Relaxed structures from a DFT study of Si substituting for Ni at the coincidence interface of NiAl(110) with bcc Ta(110)

They can include metastable forms and reference structures, such as a clean host or a free molecule. Learned potentials proposed many of the starting structures, and made any amorphous part.

A slab (Al48Ni47SiTa36), relaxed in r2SCAN with the first 21 atoms held:
132
Lattice="8.5906 0 0 2.8635 8.0993 0 0 0 36.48" pbc="T T F"
Ta 1.503 1.775 13.38
Ta 4.367 1.775 13.38
Ta 7.23 1.775 13.38
Ta 3.086 4.408 13.448
Ta 5.95 4.408 13.448
Ta 8.814 4.408 13.448
Ta 4.67 7.041 13.38
Ta 7.533 7.041 13.38
Ta 10.397 7.041 13.38
Ni 1.654 0.359 15.676
Ni 4.518 0.359 15.676
Ni 7.381 0.359 15.676
Al 3.048 2.416 15.734
Al 5.911 2.416 15.734
Al 8.775 2.416 15.734
Ni 1.654 4.408 15.704
Ni 4.518 4.408 15.704
Ni 7.382 4.408 15.704
Al 3.125 6.4 15.734
Al 5.989 6.4 15.734
Al 8.852 6.4 15.734
Ta 0.224 0.358 6.505
Ta 3.087 0.358 6.505
Ta 5.95 0.358 6.505
Ta 2.131 3.046 6.504
Ta 4.995 3.047 6.504
Ta 7.858 3.046 6.504
Ta 4.043 5.768 6.503
Ta 6.907 5.768 6.503
Ta 9.771 5.768 6.503
Ta 1.19 1.705 8.745
Ta 4.054 1.705 8.745
Ta 6.917 1.705 8.745
Ta 3.087 4.408 8.727
Ta 5.951 4.408 8.727
Ta 8.814 4.407 8.727
Ta 4.984 7.11 8.745
Ta 7.847 7.11 8.745
Ta 10.711 7.11 8.745
Ta 2.168 3.078 11.049
Ta 5.031 3.078 11.049
Ta 7.895 3.078 11.049
Ta 4.007 5.737 11.049
Ta 6.87 5.737 11.049
Ta 9.734 5.737 11.049
Ta 0.223 0.358 11.101
Ta 3.087 0.358 11.101
Ta 5.95 0.358 11.101
Al 0.224 0.36 17.727
Al 3.086 0.361 17.728
Al 5.949 0.36 17.728
Ni 1.645 2.363 17.747
Ni 4.508 2.362 17.749
Ni 7.372 2.36 17.747
Al 3.087 4.409 17.748
Al 5.951 4.409 17.749
Al 8.813 4.409 17.748
Ni 4.529 6.457 17.744
Ni 7.391 6.457 17.744
Ni 10.255 6.457 17.743
Ni 1.654 0.362 19.765
Ni 4.517 0.363 19.765
Ni 7.383 0.359 19.762
Al 3.082 2.388 19.774
Al 5.949 2.387 19.774
Al 8.811 2.387 19.774
Ni 1.653 4.415 19.771
Ni 4.519 4.41 19.773
Ni 7.382 4.412 19.774
Al 3.091 6.435 19.766
Al 5.952 6.436 19.768
Al 8.815 6.437 19.766
Al 0.223 0.364 21.792
Al 3.084 0.365 21.793
Al 5.952 0.368 21.79
Ni 1.651 2.383 21.807
Ni 4.518 2.386 21.8
Ni 7.384 2.388 21.807
Al 3.084 4.411 21.795
Al 5.953 4.413 21.798
Al 8.813 4.414 21.797
Ni 4.518 6.438 21.789
Ni 7.383 6.449 21.788
Ni 10.246 6.443 21.782
Ni 1.649 0.36 23.826
Ni 4.52 0.371 23.811
Ni 7.385 0.366 23.814
Al 3.079 2.39 23.828
Al 5.957 2.394 23.828
Al 8.813 2.392 23.833
Ni 1.651 4.416 23.823
Ni 4.516 4.412 23.819
Ni 7.387 4.423 23.834
Al 3.084 6.439 23.807
Al 5.95 6.441 23.807
Al 8.816 6.442 23.807
Al 3.085 0.369 25.839
Al 5.956 0.369 25.833
Ni 4.518 2.393 25.845
Al 3.081 4.419 25.838
Al 5.949 4.42 25.844
Ni 7.384 6.429 25.82
Ni 10.245 6.444 25.827
Ni 4.515 6.46 25.819
Al 0.218 0.377 25.858
Ni 1.64 2.388 25.88
Ni 7.396 2.4 25.88
Al 8.818 4.412 25.862
Ni 4.533 0.34 27.819
Ni 4.502 4.45 27.829
Al 5.949 6.447 27.845
Al 8.827 6.421 27.838
Al 3.073 6.471 27.838
Ni 1.664 0.399 27.889
Ni 7.358 0.402 27.881
Al 3.122 2.389 27.859
Al 5.914 2.402 27.86
Ni 1.678 4.392 27.885
Ni 7.371 4.396 27.893
Al 8.813 2.397 27.963
Ni 1.822 2.398 29.836
Ni 7.218 2.403 29.834
Ni 7.432 6.428 29.751
Ni 4.467 6.473 29.751
Ni 10.243 6.45 29.779
Al 3.093 0.256 29.952
Al 5.956 0.277 29.97
Al 0.214 0.418 29.983
Al 8.821 4.381 29.984
Al 3.076 4.527 29.977
Al 5.944 4.545 29.956
Si 4.517 2.404 30.208
